Relaxed structures from a DFT study of an O vacancy near the interface of monoclinic HfO2(001) on amorphous SiO2

They can include metastable forms and reference structures, such as a clean host or a free molecule. Learned potentials proposed many of the starting structures, and made any amorphous part.

A periodic cell (Hf50O177Si39, charge -2), relaxed in r2SCAN:
266
Lattice="11.4649 0 0 0.1224 11.5557 0 0 0 26.6217" pbc="T T T"
O 10.724 1.649 0.086
O 0.594 4.072 0.098
O 2.862 8.621 0.068
O 7.932 8.816 0.089
O 3.368 11.309 0.058
O 1.164 6.717 0.192
O 6.093 4.154 0.342
O 0.573 9.294 0.515
O 7.454 0.296 0.625
O 9.667 5.268 0.591
Hf 5.648 11.473 0.652
O 5.447 7.034 0.795
Hf 9.996 9.011 0.935
Hf 3.53 6.795 0.974
Hf 1.063 2.258 1.246
Hf 7.714 4.506 1.238
Hf 9.191 0.832 1.337
Hf 4.644 3.183 1.469
Hf 2.436 10.132 1.503
Hf 0.151 5.568 1.599
Hf 6.824 8.027 1.679
O 1.197 0.281 1.783
O 8.34 2.704 1.767
O 3.609 4.938 1.812
O 5.867 9.773 1.881
O 10.632 7.358 1.992
O 5.5 1.47 2.393
O 10.154 10.711 2.354
O 7.774 6.225 2.452
O 0.975 3.853 2.621
O 3.332 8.388 2.562
O 8.632 8.713 2.71
O 10.845 1.778 2.751
O 1.703 6.355 2.806
O 3.868 10.987 2.77
O 6.415 4.09 2.873
O 8.199 0.597 3.272
O 10.349 5.143 3.271
O 1.274 9.761 3.292
O 3.834 3.051 3.522
O 5.944 7.644 3.529
Hf 0.222 0.035 3.609
Hf 7.168 2.311 3.665
Hf 2.642 4.68 3.727
Hf 9.509 6.995 3.684
Hf 4.852 9.399 3.725
Hf 3.977 1.103 3.998
Hf 10.895 3.355 4.13
Hf 1.794 7.982 4.105
Hf 8.69 10.345 4.058
Hf 6.35 5.738 4.169
O 1.942 0.898 4.363
O 6.677 10.088 4.448
O 8.876 3.063 4.51
O 4.347 5.551 4.47
O 11.243 7.596 4.556
O 5.904 1.335 5.05
O 10.559 10.567 5.035
O 1.339 3.649 5.146
O 8.246 5.956 5.13
O 3.664 8.287 5.165
O 4.382 10.759 5.341
O 11.161 1.486 5.352
O 6.61 3.815 5.409
O 2.071 6.093 5.421
O 8.959 8.41 5.375
O 1.381 8.978 5.944
O 8.302 11.328 5.928
O 3.618 1.972 5.989
O 10.521 4.392 5.981
O 5.989 6.611 6.098
Hf 1.611 1.765 6.275
Hf 8.501 4.077 6.325
Hf 10.868 8.642 6.317
Hf 6.298 11.004 6.267
Hf 3.954 6.396 6.362
Hf 9.924 0.437 6.686
Hf 5.332 2.767 6.693
Hf 3.128 9.681 6.725
Hf 0.788 5.077 6.777
Hf 7.731 7.376 6.78
O 2.112 11.445 7.019
O 8.984 2.255 7.137
O 4.346 4.543 7.114
O 6.733 9.154 7.103
O 11.317 6.871 7.232
O 10.894 10.3 7.643
O 6.237 1.076 7.669
O 1.673 3.374 7.738
O 8.597 5.679 7.783
O 4.027 7.988 7.776
O 4.795 10.555 7.928
O 0.115 1.317 7.963
O 7.037 3.656 8.002
O 2.46 5.953 8.05
O 9.369 8.22 8.046
O 8.843 0.103 8.527
O 2.034 9.325 8.521
O 4.329 2.474 8.577
O 11.172 4.727 8.644
O 6.694 7.065 8.71
Hf 7.926 1.896 8.888
Hf 5.687 8.833 8.922
Hf 1.1 11.13 8.859
Hf 3.333 4.229 8.961
Hf 10.247 6.532 9.058
Hf 4.729 0.622 9.27
Hf 9.398 9.862 9.34
Hf 0.182 2.91 9.369
Hf 7.123 5.226 9.417
Hf 2.511 7.576 9.438
O 2.722 0.285 9.652
O 7.414 9.552 9.733
O 9.654 2.455 9.879
O 5.112 4.932 9.851
O 0.544 7.132 9.916
O 11.273 10.138 10.203
O 6.612 0.846 10.257
O 2.043 3.184 10.318
O 8.975 5.396 10.419
O 4.44 7.749 10.403
O 7.341 3.309 10.538
O 5.151 10.243 10.508
O 0.477 1.003 10.554
O 2.838 5.608 10.641
O 9.705 7.916 10.753
O 4.338 1.611 11.089
O 2.118 8.854 11.12
O 8.985 10.966 11.147
O 11.269 3.883 11.274
Hf 2.335 1.216 11.517
O 6.728 6.132 11.547
Hf 9.228 3.641 11.582
Hf 4.726 5.938 11.615
Hf 7.077 10.461 11.596
Hf 0.129 8.257 11.708
Hf 6.152 2.199 11.785
Hf 10.77 11.541 11.826
Hf 3.865 9.472 11.889
Hf 1.574 4.593 12.029
Hf 8.434 7.033 12.374
O 7.554 8.768 12.39
O 3.034 11.149 12.357
O 5.022 3.852 12.482
O 1.475 6.882 12.569
O 11.025 9.844 12.715
O 9.657 1.655 12.806
O 7.22 0.669 12.883
O 2.552 2.888 12.857
O 4.012 7.74 13.025
O 7.623 3.076 13.054
O 9.377 4.934 13.102
O 5.469 10.5 13.085
O 0.704 0.66 13.162
O 10.504 7.076 13.205
O 3.31 5.405 13.271
Si 4.015 3.099 13.536
O 4.791 1.593 13.626
Si 8.263 1.706 13.642
Si 2.727 6.891 13.588
O 0.51 4.79 13.678
Si 10.61 5.578 13.951
Si 5.036 0.037 14.235
O 1.601 9.808 14.274
O 8.082 6.914 14.371
Si 0.832 11.275 14.463
O 3.913 3.536 15.046
O 2.292 7.384 15.076
O 3.93 11.025 15.083
O 10.786 11.018 15.055
O 8.208 1.668 15.27
O 6.146 0.215 15.388
Si 1.601 8.778 15.54
O 10.404 5.349 15.553
O 8.941 9.115 15.555
O 1.519 0.388 15.727
Si 8.235 7.649 15.775
O 11.514 8.632 15.957
Si 10.34 9.77 15.998
Si 6.9 1.358 16.226
Si 2.904 11.099 16.311
O 5.999 2.706 16.439
O 6.779 7.8 16.449
Si 4.611 3.562 16.485
O 2.445 9.573 16.689
O 4.8 5.129 16.811
O 9.071 6.911 16.989
Si 10.269 5.834 17.087
O 3.515 2.94 17.486
O 10.22 10.332 17.49
O 3.425 0.292 17.578
O 0.195 6.516 17.559
O 7.232 0.747 17.684
O 4.58 7.672 17.694
Si 6.097 8.273 17.818
O 6.335 9.863 17.878
Si 4.219 6.108 17.971
O 2.642 5.923 18.167
O 9.999 4.694 18.256
Si 3.083 1.671 18.371
O 1.506 1.685 18.69
Si 7.045 11.059 18.708
Si 1.216 6.332 18.792
Si 10.069 10.562 19.067
O 6.662 7.662 19.226
O 5 5.625 19.297
O 8.473 10.663 19.379
O 10.744 0.352 19.451
O 1.359 7.7 19.611
O 3.998 1.743 19.681
Si 10.69 4.365 19.727
O 0.63 5.178 19.761
O 5.957 11.389 19.845
Si 0.393 1.445 19.852
O 10.752 9.338 19.878
O 11.024 2.813 19.977
Si 6.153 6.403 20.115
O 7.394 5.428 20.39
O 1.806 10.123 20.378
Si 0.736 8.898 20.479
Si 4.834 0.785 20.677
O 9.772 4.791 20.992
O 1.202 0.978 21.192
O 5.845 1.698 21.52
O 5.466 6.797 21.535
Si 2.214 11.198 21.547
O 3.816 11.51 21.496
Si 8.31 4.963 21.647
O 5.179 4.167 21.985
O 0.542 8.454 22.021
O 7.694 3.563 22.24
Si 6.179 2.97 22.446
Si 5.009 5.659 22.608
O 8.29 6.14 22.782
O 1.784 10.5 22.937
O 3.521 5.828 23.13
Si 0.726 9.33 23.389
O 10.739 9.86 23.828
O 5.896 2.434 23.942
O 5.989 5.726 23.892
Si 7.358 6.533 24.081
O 9.94 0.743 24.338
O 7.028 8.089 24.306
O 1.611 4.817 24.36
O 8.229 10.319 24.416
O 11.454 2.807 24.454
O 3.406 1.335 24.57
Si 3.149 5.179 24.59
O 1.269 8.396 24.587
Si 9.738 10.762 24.726
O 10.59 5.275 24.79
Si 4.613 2.356 24.941
O 3.982 3.837 24.942
O 1.001 0.339 25.089
Si 0.334 4.239 25.105
Si 11.201 1.373 25.157
Si 7.235 9.382 25.294
O 8.102 5.966 25.409
O 3.476 6.209 25.731
O 5.93 10.205 25.72
Si 9.68 6.126 25.815
Si 2.381 0.981 25.869
O 10.138 7.646 25.975
Si 1.357 8.204 26.189
O 9.919 10.687 26.341
O 5.102 1.836 26.412

A periodic cell (Hf50O177Si39, charge -1, net moment 1 μB), relaxed in r2SCAN:
266
Lattice="11.4649 0 0 0.1224 11.5557 0 0 0 26.6217" pbc="T T T"
O 10.683 1.689 0.075
O 0.57 4.091 0.08
O 2.866 8.654 0.069
O 7.931 8.819 0.095
O 3.387 11.345 0.086
O 1.174 6.744 0.199
O 6.173 4.192 0.307
O 0.574 9.318 0.512
O 7.429 0.314 0.616
O 9.672 5.288 0.57
Hf 5.631 11.455 0.668
O 5.449 7.045 0.774
Hf 9.995 9.018 0.939
Hf 3.533 6.811 0.959
Hf 0.932 2.268 1.225
Hf 7.783 4.516 1.244
Hf 9.162 0.808 1.34
Hf 4.776 3.247 1.435
Hf 2.429 10.136 1.517
Hf 0.154 5.594 1.589
Hf 6.824 8.018 1.679
O 1.228 0.324 1.796
O 8.35 2.706 1.78
O 3.637 4.938 1.776
O 5.872 9.765 1.886
O 10.636 7.368 1.996
O 5.506 1.48 2.394
O 10.15 10.707 2.355
O 7.766 6.198 2.466
O 0.957 3.848 2.586
O 3.324 8.398 2.558
O 10.835 1.773 2.745
O 8.629 8.698 2.715
O 6.353 4.051 2.841
O 1.715 6.337 2.806
O 3.887 11.005 2.77
O 8.182 0.58 3.263
O 3.619 2.918 3.315
O 10.343 5.141 3.251
O 1.269 9.763 3.28
O 5.916 7.615 3.515
Hf 0.231 0.038 3.629
Hf 7.178 2.297 3.675
Hf 2.633 4.664 3.707
Hf 9.514 6.995 3.699
Hf 4.856 9.386 3.734
Hf 4 1.082 4.03
Hf 10.892 3.364 4.136
Hf 1.794 7.979 4.112
Hf 8.692 10.33 4.069
Hf 6.346 5.72 4.177
O 1.958 0.83 4.405
O 8.879 3.06 4.505
O 4.351 5.441 4.482
O 6.679 10.064 4.453
O 11.249 7.585 4.558
O 5.901 1.334 5.047
O 10.563 10.569 5.032
O 1.337 3.649 5.124
O 8.245 5.949 5.126
O 3.667 8.273 5.159
O 11.17 1.486 5.346
O 4.394 10.747 5.35
O 6.62 3.805 5.399
O 2.08 6.092 5.416
O 8.967 8.405 5.375
O 3.625 2.033 5.942
O 1.384 8.987 5.932
O 8.303 11.325 5.92
O 10.522 4.393 5.97
O 5.982 6.612 6.072
Hf 1.615 1.754 6.282
Hf 8.506 4.07 6.338
Hf 10.872 8.634 6.331
Hf 6.307 10.981 6.287
Hf 3.95 6.376 6.371
Hf 9.928 0.431 6.694
Hf 5.345 2.766 6.714
Hf 3.131 9.67 6.737
Hf 0.794 5.073 6.782
Hf 7.729 7.363 6.786
O 2.149 11.454 7.04
O 8.989 2.248 7.134
O 4.377 4.545 7.138
O 6.741 9.142 7.105
O 11.329 6.867 7.233
O 10.901 10.293 7.639
O 6.236 1.063 7.665
O 1.677 3.367 7.727
O 8.599 5.668 7.778
O 4.028 7.973 7.77
O 4.803 10.537 7.934
O 0.12 1.306 7.957
O 7.04 3.642 8.003
O 2.465 5.937 8.046
O 9.373 8.208 8.041
O 8.844 0.091 8.52
O 2.031 9.312 8.515
O 4.315 2.452 8.562
O 11.176 4.718 8.634
O 6.69 7.048 8.697
Hf 7.932 1.884 8.899
Hf 5.688 8.819 8.937
Hf 1.106 11.124 8.871
Hf 3.338 4.221 8.973
Hf 10.25 6.524 9.067
Hf 4.727 0.609 9.281
Hf 9.4 9.848 9.348
Hf 0.184 2.903 9.373
Hf 7.123 5.217 9.432
Hf 2.513 7.567 9.448
O 2.727 0.264 9.668
O 7.415 9.54 9.734
O 9.658 2.445 9.875
O 5.115 4.909 9.862
O 0.548 7.117 9.919
O 11.276 10.133 10.201
O 6.613 0.841 10.255
O 2.045 3.178 10.315
O 8.982 5.385 10.412
O 4.446 7.74 10.399
O 7.349 3.299 10.541
O 5.155 10.235 10.514
O 0.48 0.996 10.552
O 2.844 5.603 10.642
O 9.709 7.913 10.744
O 4.339 1.61 11.086
O 2.124 8.846 11.117
O 8.986 10.962 11.141
O 11.273 3.874 11.271
Hf 2.335 1.209 11.529
O 6.732 6.123 11.537
Hf 9.232 3.63 11.591
Hf 4.728 5.925 11.628
Hf 7.08 10.457 11.604
Hf 0.131 8.249 11.713
Hf 6.153 2.194 11.793
Hf 10.772 11.537 11.83
Hf 3.869 9.467 11.899
Hf 1.574 4.59 12.037
Hf 8.434 7.027 12.383
O 7.556 8.762 12.388
O 3.041 11.144 12.362
O 5.025 3.849 12.488
O 1.478 6.875 12.572
O 11.022 9.836 12.711
O 9.659 1.653 12.803
O 7.226 0.664 12.882
O 2.555 2.885 12.857
O 4.018 7.726 13.019
O 7.625 3.071 13.056
O 9.377 4.931 13.101
O 5.473 10.497 13.09
O 0.711 0.655 13.156
O 10.503 7.071 13.199
O 3.309 5.397 13.276
Si 4.017 3.094 13.545
O 4.793 1.587 13.623
Si 8.267 1.701 13.648
Si 2.729 6.885 13.594
O 0.504 4.783 13.676
Si 10.608 5.576 13.955
Si 5.04 0.033 14.243
O 1.605 9.809 14.272
O 8.079 6.912 14.369
Si 0.839 11.278 14.466
O 10.791 11.022 15.047
O 3.913 3.529 15.053
O 2.296 7.387 15.077
O 3.935 11.019 15.089
O 8.215 1.663 15.274
O 6.152 0.219 15.39
Si 1.602 8.781 15.541
O 8.944 9.115 15.537
O 10.407 5.359 15.556
O 1.527 0.393 15.725
Si 8.23 7.657 15.772
O 11.514 8.633 15.95
Si 10.34 9.772 15.99
Si 6.904 1.361 16.232
Si 2.908 11.101 16.317
O 6.007 2.712 16.437
O 6.773 7.82 16.436
Si 4.618 3.565 16.491
O 2.442 9.577 16.692
O 4.801 5.134 16.809
O 9.061 6.917 16.986
Si 10.264 5.845 17.091
O 3.528 2.943 17.497
O 10.212 10.333 17.482
O 3.428 0.295 17.584
O 0.184 6.533 17.569
O 7.228 0.75 17.692
O 4.578 7.677 17.69
Si 6.093 8.28 17.812
O 6.328 9.868 17.886
Si 4.213 6.113 17.966
O 2.634 5.931 18.156
O 9.994 4.701 18.256
Si 3.088 1.674 18.378
O 1.51 1.692 18.691
Si 7.043 11.061 18.716
Si 1.213 6.336 18.793
Si 10.068 10.565 19.06
O 6.667 7.656 19.212
O 4.986 5.631 19.298
O 10.748 0.351 19.442
O 8.474 10.664 19.38
O 1.364 7.697 19.626
O 3.998 1.742 19.693
Si 10.688 4.368 19.723
Si 0.39 1.45 19.845
O 0.628 5.178 19.759
O 10.754 9.34 19.869
O 5.961 11.391 19.86
O 11.016 2.814 19.973
Si 6.152 6.403 20.102
O 7.386 5.419 20.383
O 1.806 10.124 20.392
Si 0.733 8.901 20.477
Si 4.831 0.782 20.688
O 9.771 4.794 20.992
O 1.195 0.987 21.192
O 5.837 1.69 21.547
O 5.474 6.801 21.529
O 3.81 11.514 21.513
Si 8.307 4.966 21.637
Si 2.206 11.209 21.55
O 5.175 4.168 21.988
O 0.527 8.468 22.026
O 7.693 3.568 22.246
Si 6.18 2.975 22.448
Si 5.012 5.666 22.595
O 8.282 6.148 22.772
O 1.758 10.531 22.952
O 3.522 5.832 23.119
Si 0.719 9.341 23.387
O 5.981 5.735 23.891
O 10.738 9.864 23.864
O 5.896 2.46 23.959
Si 7.35 6.544 24.065
O 9.929 0.747 24.332
O 7.019 8.1 24.304
O 11.442 2.828 24.445
O 1.615 4.83 24.357
O 8.217 10.331 24.433
O 3.404 1.363 24.588
Si 3.152 5.205 24.582
O 1.275 8.409 24.585
Si 9.727 10.767 24.737
O 10.59 5.305 24.768
Si 4.612 2.389 24.945
O 3.978 3.867 24.983
O 1 0.402 25.149
Si 11.171 1.4 25.139
Si 0.327 4.266 25.083
Si 7.225 9.382 25.299
O 8.104 5.991 25.397
O 3.466 6.251 25.714
O 5.92 10.202 25.737
Si 9.679 6.154 25.791
Si 2.404 1.008 25.896
O 10.147 7.667 25.975
Si 1.363 8.229 26.184
O 5.075 1.875 26.436
O 9.905 10.717 26.359

A periodic cell (Hf50O177Si39), relaxed in r2SCAN:
266
Lattice="11.4649 0 0 0.1224 11.5557 0 0 0 26.6217" pbc="T T T"
O 0.565 4.079 0.047
O 10.566 1.777 0.073
O 2.854 8.671 0.078
O 7.923 8.821 0.103
O 3.398 11.373 0.109
O 1.159 6.756 0.194
O 6.303 4.222 0.299
O 9.697 5.314 0.52
O 0.565 9.334 0.508
O 7.383 0.323 0.616
Hf 5.594 11.429 0.715
O 5.431 7.041 0.768
Hf 3.52 6.814 0.952
Hf 9.988 9.023 0.953
Hf 0.76 2.263 1.209
Hf 7.894 4.515 1.273
Hf 9.102 0.773 1.358
Hf 4.928 3.311 1.451
Hf 2.403 10.135 1.523
Hf 0.153 5.607 1.574
O 3.65 4.894 1.704
Hf 6.822 7.993 1.676
O 1.193 0.339 1.775
O 8.366 2.687 1.817
O 5.885 9.747 1.899
O 10.642 7.367 1.997
O 5.536 1.495 2.414
O 10.133 10.69 2.368
O 0.921 3.8 2.534
O 7.77 6.186 2.472
O 3.306 8.391 2.555
O 10.81 1.751 2.744
O 8.623 8.674 2.72
O 3.908 11.007 2.733
O 6.364 4.031 2.842
O 1.735 6.286 2.79
O 3.497 2.828 3.116
O 10.321 5.119 3.21
O 8.159 0.55 3.27
O 1.266 9.757 3.273
O 5.897 7.59 3.504
Hf 0.224 0.021 3.644
Hf 7.183 2.271 3.71
Hf 2.634 4.612 3.676
Hf 9.513 6.986 3.71
Hf 4.853 9.372 3.737
Hf 3.993 1.08 4.01
Hf 10.875 3.36 4.147
Hf 1.796 7.955 4.118
Hf 8.686 10.302 4.089
Hf 6.342 5.713 4.192
O 1.958 0.79 4.402
O 8.882 3.039 4.519
O 4.345 5.362 4.463
O 6.673 10.034 4.461
O 11.254 7.559 4.556
O 5.884 1.32 5.05
O 10.562 10.561 5.034
O 1.33 3.645 5.082
O 8.243 5.94 5.124
O 3.667 8.255 5.149
O 11.174 1.48 5.339
O 4.385 10.739 5.334
O 6.626 3.788 5.398
O 2.083 6.083 5.402
O 8.973 8.394 5.373
O 3.612 2.096 5.863
O 1.383 8.982 5.913
O 8.296 11.316 5.919
O 10.519 4.396 5.954
O 5.97 6.601 6.055
Hf 1.614 1.742 6.277
Hf 10.874 8.623 6.339
Hf 6.297 10.966 6.295
Hf 8.502 4.06 6.357
Hf 3.937 6.359 6.374
Hf 9.923 0.422 6.706
Hf 5.338 2.757 6.719
Hf 3.128 9.659 6.738
Hf 0.793 5.07 6.78
Hf 7.723 7.353 6.796
O 2.168 11.458 7.039
O 8.993 2.243 7.138
O 4.39 4.544 7.145
O 6.737 9.128 7.102
O 11.336 6.862 7.233
O 10.9 10.28 7.635
O 6.227 1.052 7.661
O 1.669 3.358 7.7
O 8.594 5.656 7.776
O 4.021 7.957 7.76
O 0.119 1.292 7.949
O 4.798 10.521 7.927
O 7.035 3.627 8.004
O 2.461 5.921 8.037
O 9.369 8.195 8.034
O 8.841 0.081 8.515
O 4.28 2.426 8.529
O 2.023 9.302 8.501
O 11.171 4.709 8.621
O 6.682 7.034 8.686
Hf 7.928 1.873 8.91
Hf 5.682 8.808 8.943
Hf 1.105 11.117 8.876
Hf 3.335 4.211 8.976
Hf 10.246 6.515 9.074
Hf 4.719 0.598 9.285
Hf 0.175 2.895 9.371
Hf 7.115 5.207 9.445
Hf 9.395 9.834 9.356
Hf 2.508 7.559 9.454
O 2.723 0.246 9.67
O 7.408 9.532 9.727
O 9.653 2.435 9.875
O 5.108 4.885 9.866
O 0.545 7.102 9.92
O 11.275 10.129 10.198
O 6.606 0.837 10.254
O 2.038 3.174 10.299
O 8.981 5.378 10.409
O 4.443 7.731 10.391
O 0.476 0.991 10.546
O 7.348 3.29 10.544
O 5.15 10.229 10.511
O 2.842 5.599 10.639
O 9.705 7.914 10.731
O 4.332 1.619 11.07
O 2.123 8.841 11.108
O 8.982 10.956 11.135
O 11.268 3.866 11.264
Hf 2.328 1.206 11.531
O 6.726 6.112 11.524
Hf 9.23 3.621 11.601
Hf 4.719 5.914 11.637
Hf 7.074 10.455 11.605
Hf 0.127 8.246 11.714
Hf 6.145 2.19 11.8
Hf 10.767 11.535 11.832
Hf 3.868 9.463 11.901
Hf 1.565 4.589 12.04
Hf 8.426 7.023 12.386
O 7.546 8.756 12.376
O 3.041 11.141 12.357
O 5.02 3.847 12.496
O 1.475 6.874 12.572
O 11.014 9.832 12.706
O 9.652 1.652 12.802
O 2.55 2.885 12.847
O 7.224 0.661 12.881
O 4.017 7.713 13.009
O 0.712 0.656 13.146
O 7.62 3.066 13.058
O 9.369 4.93 13.102
O 5.471 10.496 13.087
O 10.495 7.068 13.185
O 3.3 5.391 13.279
Si 4.007 3.09 13.549
O 4.784 1.581 13.611
Si 2.725 6.883 13.597
Si 8.262 1.697 13.655
O 0.492 4.781 13.67
Si 10.6 5.58 13.955
Si 5.037 0.031 14.246
O 1.604 9.818 14.267
O 8.074 6.921 14.363
Si 0.845 11.29 14.467
O 10.795 11.036 15.042
O 3.888 3.507 15.06
O 2.296 7.398 15.075
O 3.936 11.009 15.089
O 8.212 1.663 15.278
O 6.148 0.229 15.389
Si 1.598 8.792 15.539
O 8.944 9.131 15.516
O 10.408 5.383 15.555
O 1.537 0.41 15.717
Si 8.223 7.677 15.763
O 11.508 8.643 15.937
Si 10.337 9.784 15.982
Si 6.895 1.371 16.237
Si 2.91 11.11 16.319
O 6.004 2.728 16.425
O 6.764 7.855 16.417
Si 4.61 3.574 16.491
O 2.429 9.59 16.695
O 4.779 5.15 16.784
O 9.049 6.937 16.978
Si 10.257 5.871 17.09
O 3.539 2.959 17.52
O 10.204 10.339 17.476
O 3.435 0.308 17.58
O 0.169 6.568 17.577
O 7.204 0.766 17.702
O 4.572 7.69 17.677
Si 6.086 8.295 17.8
Si 4.2 6.128 17.947
O 6.311 9.884 17.898
O 2.621 5.958 18.147
O 9.988 4.723 18.249
Si 3.093 1.682 18.386
O 1.514 1.696 18.692
Si 7.03 11.074 18.727
Si 1.205 6.362 18.794
Si 10.061 10.58 19.053
O 6.67 7.653 19.188
O 4.976 5.634 19.276
O 10.745 0.365 19.434
O 8.468 10.68 19.378
O 1.361 7.716 19.64
O 3.993 1.74 19.709
Si 10.685 4.385 19.711
Si 0.384 1.466 19.837
O 0.624 5.199 19.756
O 10.75 9.361 19.87
O 5.957 11.397 19.886
O 11.012 2.832 19.958
Si 6.149 6.401 20.073
O 7.374 5.405 20.358
O 1.804 10.142 20.427
Si 0.725 8.922 20.482
Si 4.823 0.787 20.711
O 9.769 4.806 20.984
O 1.178 1.014 21.197
O 5.479 6.803 21.504
O 5.828 1.692 21.581
Si 8.301 4.979 21.614
Si 2.187 11.243 21.572
O 3.794 11.537 21.55
O 5.169 4.169 22.004
O 0.51 8.5 22.037
O 7.694 3.588 22.251
Si 6.186 2.986 22.457
Si 5.017 5.68 22.578
O 8.271 6.183 22.73
O 1.708 10.598 22.992
O 3.528 5.856 23.11
Si 0.704 9.365 23.394
O 5.983 5.763 23.879
O 10.73 9.872 23.914
O 5.921 2.484 23.986
Si 7.351 6.578 24.028
O 9.909 0.748 24.326
O 1.656 4.771 24.336
O 7.005 8.128 24.296
O 11.34 2.89 24.422
O 8.194 10.357 24.466
O 3.412 1.433 24.632
Si 3.169 5.234 24.57
O 1.279 8.429 24.582
O 10.65 5.401 24.736
Si 9.706 10.774 24.763
Si 4.641 2.446 24.967
O 4.033 3.932 25.022
Si 0.328 4.306 25.048
Si 11.086 1.478 25.131
O 0.99 0.614 25.321
O 8.134 6.037 25.347
Si 7.202 9.39 25.311
Si 9.695 6.209 25.749
O 3.425 6.303 25.696
O 5.893 10.198 25.772
Si 2.482 1.089 25.977
O 10.157 7.716 25.972
Si 1.354 8.245 26.177
O 9.89 10.754 26.388
O 5.045 1.934 26.485
